Relaxed structures: P63/mmc Mg(0001) on Pm-3m FeNi3(111)

7 cells of Mg(0001) on 3 of FeNi3(111), with [5-4-10] along [1-21]; the film is strained by +3.3% and +3.3% in the plane and −1.5% along its normal. The learned potential PET-MAD placed the film on the substrate, for up to three pairs of terminations. DFT then relaxed up to 6 Å on each side of the interface, with the rest of the substrate held and the rest of the film rigid, and the same atoms of each slab alone.

The strained slab of P63/mmc Mg(0001) alone (Mg35), relaxed in r2SCAN+rVV10:
35
Lattice="0 8.5845 0 -7.4344 -4.2923 0 0 0 24" pbc="T T F"
Mg -6.559 -0.982 6.828
Mg -3.373 -0.369 6.827
Mg -0.187 0.244 6.828
Mg -5.497 2.084 6.827
Mg -2.311 2.697 6.828
Mg -4.435 5.149 6.829
Mg -1.249 5.763 6.828
Mg -4.772 -1.59 9.44
Mg -6.897 0.862 9.44
Mg -3.71 1.475 9.44
Mg -0.524 2.088 9.44
Mg -5.835 3.928 9.44
Mg -2.648 4.541 9.44
Mg -1.586 7.607 9.44
Mg -6.551 -0.979 11.985
Mg -3.365 -0.366 11.985
Mg -0.179 0.247 11.985
Mg -5.489 2.087 11.985
Mg -2.303 2.7 11.985
Mg -4.427 5.153 11.985
Mg -1.241 5.766 11.985
Mg -4.777 -1.596 14.561
Mg -6.901 0.857 14.561
Mg -3.715 1.47 14.561
Mg -0.529 2.083 14.561
Mg -5.839 3.923 14.561
Mg -2.653 4.536 14.561
Mg -1.591 7.602 14.561
Mg -6.551 -0.981 17.137
Mg -3.364 -0.367 17.137
Mg -0.178 0.246 17.137
Mg -5.489 2.085 17.137
Mg -2.302 2.698 17.137
Mg -4.426 5.151 17.137
Mg -1.24 5.764 17.137
